Relaxed structures: P63/mmc Ti(10-11) on Fm-3m Li2S(110)

6 cells of Ti(10-11) on 4 of Li2S(110), with [1-10-1] along [1-1-2]; the film is strained by +1.0% and −3.5% in the plane and +1.6% along its normal. The learned potential PET-MAD placed the film on the substrate, for up to three pairs of terminations. DFT then relaxed up to 6 Å on each side of the interface, with the rest of the substrate held and the rest of the film rigid, and the same atoms of each slab alone.

The interface (Li72S36Ti72), relaxed in r2SCAN+rVV10:
180
Lattice="4.0021 5.6598 0 -12.0062 5.6598 0 0 0 43.2" pbc="T T F"
S -12.002 5.66 6.789
S -8 5.66 6.789
S -3.998 5.66 6.789
S 0.004 5.66 6.789
Li -1.999 1.264 6.859
Li -6.001 4.395 6.853
Li -1.998 4.395 6.853
Li 2.004 4.395 6.853
Li -10.003 6.924 6.859
Li -6.001 6.924 6.859
Li -1.999 6.924 6.859
Li -6.001 10.054 6.853
S -6.002 2.831 8.719
S -2 2.831 8.719
S 2.002 2.831 8.719
S -6.002 8.49 8.719
Li 0.001 1.399 8.761
Li -8.004 4.262 8.762
Li -4.002 4.262 8.762
Li 0 4.262 8.762
Li -8.004 7.059 8.761
Li -4.002 7.059 8.761
Li 0.001 7.059 8.761
Li -8.004 9.922 8.762
Li -2.001 1.413 10.75
Li -6.001 4.248 10.749
Li -1.999 4.248 10.749
Li 2.003 4.248 10.749
Li -10.005 7.073 10.75
Li -6.003 7.073 10.75
Li -2.001 7.073 10.75
Li -6.001 9.908 10.749
S 0.001 0 10.767
S -8.003 5.66 10.767
S -4.001 5.66 10.767
S 0.001 5.66 10.767
Li 0 1.415 12.741
S -6.003 2.83 12.741
S -2.001 2.83 12.741
S 2.001 2.83 12.741
Li -8.004 4.245 12.741
Li -4.002 4.245 12.741
Li 0 4.245 12.741
Li -8.004 7.075 12.741
Li -4.002 7.075 12.741
Li 0 7.075 12.741
S -6.003 8.49 12.741
Li -8.004 9.905 12.741
S 0 0 14.742
Li -2.001 1.415 14.742
Li -6.003 4.245 14.742
Li -2.001 4.245 14.742
Li 2.001 4.245 14.742
S -8.004 5.66 14.742
S -4.002 5.66 14.742
S 0 5.66 14.742
Li -10.005 7.075 14.742
Li -6.003 7.075 14.742
Li -2.001 7.075 14.742
Li -6.003 9.905 14.742
Li 0 1.415 16.743
S -6.003 2.83 16.743
S -2.001 2.83 16.743
S 2.001 2.83 16.743
Li -8.004 4.245 16.743
Li -4.002 4.245 16.743
Li 0 4.245 16.743
Li -8.004 7.075 16.743
Li -4.002 7.075 16.743
Li 0 7.075 16.743
S -6.003 8.49 16.743
Li -8.004 9.905 16.743
S -11.98 5.665 18.649
Li -1.987 1.397 18.702
Li 1.986 4.264 18.726
Li -9.941 7.082 18.734
Li -6.018 4.229 18.79
Li -2.004 4.241 18.754
S -8.014 5.627 18.834
S -4.014 5.647 18.77
S -0.011 5.673 18.791
Li -6.041 7.051 18.797
Li -2.052 7.075 18.761
Li -5.959 9.869 18.752
Li 0.066 1.452 20.52
Li -7.954 9.936 20.547
Li -0.007 7.23 20.6
S -1.96 2.783 20.693
S 2.015 2.908 20.709
Li -4.002 4.239 20.786
Li -4.018 7.037 20.84
S -6.061 8.432 20.777
S -1.998 8.463 20.794
Li -8.013 4.158 20.918
Li 0.049 4.283 20.852
Li -8.166 7.003 20.974
S -11.839 5.792 22.462
Li -1.929 1.162 22.602
Li -6.112 9.953 22.718
Li 0.801 2.387 22.839
Li -2.038 3.966 22.774
S -3.885 5.526 22.797
Li -8.956 9.406 22.777
Li -6.12 7.17 22.865
Li -2.003 7.17 22.881
Li -5.943 4.217 22.961
S -8.043 5.473 23.131
S 0.083 4.944 23.425
Ti -9.425 6.765 24.869
Ti -0.161 0.225 24.964
Ti -4.13 6.644 25.002
Ti -3.639 3.773 25.058
Ti 1.118 6.662 25.146
Ti -4.707 9.415 25.083
Ti 1.804 3.96 25.192
Ti -0.86 2.996 25.319
Ti -1.481 5.794 25.413
Ti -7.415 8.65 25.414
Ti -6.786 5.889 25.473
Ti -2.161 8.515 25.569
Ti -10.213 4.999 27.071
Ti 1.101 2.099 27.153
Ti -4.876 4.928 27.244
Ti -5.547 7.826 27.244
Ti -4.227 2.067 27.3
Ti 0.415 4.907 27.326
Ti -1.505 1.232 27.515
Ti -2.257 4.061 27.532
Ti -8.262 6.963 27.532
Ti -7.568 4.126 27.628
Ti -2.906 6.894 27.627
Ti -8.859 9.812 27.588
Ti -0.396 3.146 29.494
Ti -5.723 3.162 29.494
Ti -11.704 6.003 29.475
Ti -6.399 6.011 29.467
Ti -1.062 5.97 29.528
Ti -7.054 8.822 29.467
Ti -3.057 2.354 29.831
Ti -9.06 5.184 29.831
Ti -3.724 5.184 29.831
Ti 1.612 5.184 29.831
Ti -9.727 8.014 29.831
Ti -4.391 8.014 29.831
Ti -1.209 1.413 31.745
Ti -7.212 4.243 31.745
Ti -1.876 4.243 31.745
Ti -7.879 7.073 31.745
Ti -2.543 7.073 31.745
Ti -8.546 9.903 31.745
Ti -4.543 3.441 32.079
Ti 0.793 3.441 32.079
Ti -10.546 6.271 32.079
Ti -5.21 6.271 32.079
Ti 0.126 6.271 32.079
Ti -5.877 9.1 32.079
Ti -2.674 2.51 33.976
Ti -8.677 5.34 33.976
Ti -3.341 5.34 33.976
Ti 1.995 5.34 33.976
Ti -9.344 8.17 33.976
Ti -4.008 8.17 33.976
Ti -0.019 1.679 34.393
Ti -6.022 4.509 34.393
Ti -0.686 4.509 34.393
Ti -6.689 7.339 34.393
Ti -1.353 7.339 34.393
Ti -7.356 10.168 34.393
Ti -4.081 3.631 36.094
Ti 1.255 3.631 36.094
Ti -10.084 6.461 36.094
Ti -4.748 6.461 36.094
Ti 0.588 6.461 36.094
Ti -5.415 9.291 36.094
Ti -1.429 2.833 36.458
Ti -7.432 5.663 36.458
Ti -2.096 5.663 36.458
Ti 3.24 5.663 36.458
Ti -8.099 8.493 36.458
Ti -2.763 8.493 36.458

The strained slab of P63/mmc Ti(10-11) alone (Ti72), relaxed in r2SCAN+rVV10:
72
Lattice="4.0021 5.6598 0 -12.0062 5.6598 0 0 0 25.6" pbc="T T F"
Ti -3.448 3.794 7.08
Ti 1.887 3.795 7.079
Ti -9.451 6.624 7.084
Ti -4.114 6.624 7.083
Ti 1.221 6.624 7.083
Ti -4.783 9.454 7.08
Ti -0.823 2.894 7.472
Ti -6.825 5.723 7.468
Ti -1.489 5.723 7.467
Ti 3.846 5.723 7.469
Ti -7.494 8.554 7.472
Ti -2.157 8.554 7.471
Ti -4.199 2.085 9.219
Ti 1.137 2.085 9.219
Ti -10.203 4.915 9.22
Ti -4.867 4.915 9.22
Ti 0.469 4.916 9.22
Ti -5.533 7.744 9.219
Ti -1.543 1.189 9.598
Ti -7.546 4.019 9.597
Ti -2.21 4.019 9.597
Ti -8.213 6.849 9.598
Ti -2.876 6.849 9.598
Ti -8.881 9.679 9.597
Ti -5.707 3.091 11.505
Ti -0.371 3.091 11.505
Ti -11.71 5.921 11.505
Ti -6.374 5.921 11.506
Ti -1.038 5.921 11.506
Ti -7.041 8.751 11.505
Ti -3.038 2.271 11.844
Ti -9.041 5.101 11.844
Ti -3.705 5.101 11.844
Ti 1.631 5.101 11.844
Ti -9.708 7.931 11.844
Ti -4.372 7.931 11.844
Ti -1.19 1.33 13.758
Ti -7.193 4.16 13.758
Ti -1.857 4.16 13.758
Ti -7.86 6.99 13.758
Ti -2.524 6.99 13.758
Ti -8.528 9.82 13.758
Ti -4.524 3.357 14.092
Ti 0.812 3.357 14.092
Ti -10.527 6.187 14.092
Ti -5.191 6.187 14.092
Ti 0.145 6.187 14.092
Ti -5.858 9.017 14.092
Ti -2.655 2.427 15.989
Ti -8.658 5.257 15.989
Ti -3.322 5.257 15.989
Ti 2.014 5.257 15.989
Ti -9.325 8.087 15.989
Ti -3.989 8.087 15.989
Ti 0 1.595 16.407
Ti -6.003 4.425 16.407
Ti -0.667 4.425 16.407
Ti -6.67 7.255 16.407
Ti -1.334 7.255 16.407
Ti -7.338 10.085 16.407
Ti -4.062 3.547 18.107
Ti 1.274 3.547 18.107
Ti -10.066 6.377 18.107
Ti -4.729 6.377 18.107
Ti 0.607 6.377 18.107
Ti -5.396 9.207 18.107
Ti -1.41 2.749 18.472
Ti -7.413 5.579 18.472
Ti -2.077 5.579 18.472
Ti 3.259 5.579 18.472
Ti -8.081 8.409 18.472
Ti -2.744 8.409 18.472
